Relaxed point defects in Cu3VSe4 (P-43m)

Each is one defect in a periodic cell, named by the atoms that it adds and removes. Nearby atoms may have rearranged, and its site needn't be the most stable one. Unless it was free, the lattice is the bulk crystal's, which may come from another functional.

One Se vacancy (Cu24Se31V8), relaxed in r2SCAN:
63
Lattice="11.1637 0 0 0 11.1637 0 0 0 11.1637" pbc="T T T"
Cu 2.779 2.779 0.088
Se 7.043 1.425 1.425
Se 9.811 4.1 1.407
Se 1.425 7.043 1.425
Se 7.004 7.004 1.433
Se 9.714 9.714 1.392
Se 4.1 9.811 1.407
Se 4.165 4.165 1.455
Cu 8.429 5.565 2.743
Cu 5.565 8.429 2.743
Cu 2.779 0.088 2.779
Cu 0.088 2.779 2.779
Cu 5.657 2.791 2.791
V 8.433 2.765 2.765
Cu 2.791 5.657 2.791
V 2.765 8.433 2.765
V 8.369 8.369 2.767
Cu 11.153 8.4 2.775
Cu 8.4 11.153 2.775
V 2.927 2.927 2.927
Se 9.811 1.407 4.1
Se 7.104 4.13 4.13
Se 9.734 7.025 4.123
Se 4.13 7.104 4.13
Se 7.025 9.734 4.123
Se 1.407 9.811 4.1
Se 4.165 1.455 4.165
Se 1.455 4.165 4.165
Cu 8.429 2.743 5.565
Cu 2.743 8.429 5.565
Cu 8.353 8.353 5.56
Cu 2.791 2.791 5.657
Se 1.425 1.425 7.043
Se 7.004 1.433 7.004
Se 9.734 4.123 7.025
Se 1.433 7.004 7.004
Se 6.995 6.995 6.995
Se 4.123 9.734 7.025
Se 9.706 9.706 6.997
Se 4.13 4.13 7.104
Cu 11.142 8.348 8.348
Cu 8.348 11.142 8.348
Cu 5.565 2.743 8.429
V 2.765 2.765 8.433
V 8.369 2.767 8.369
Cu 11.153 2.775 8.4
Cu 2.743 5.565 8.429
Cu 8.353 5.56 8.353
V 2.767 8.369 8.369
Cu 5.56 8.353 8.353
V 8.351 8.351 8.351
Cu 2.775 11.153 8.4
Se 9.714 1.392 9.714
Se 7.025 4.123 9.734
Se 4.123 7.025 9.734
Se 9.706 6.997 9.706
Se 1.392 9.714 9.714
Se 6.997 9.706 9.706
Se 4.1 1.407 9.811
Se 1.407 4.1 9.811
Cu 8.348 8.348 11.142
Cu 8.4 2.775 11.153
Cu 2.775 8.4 11.153
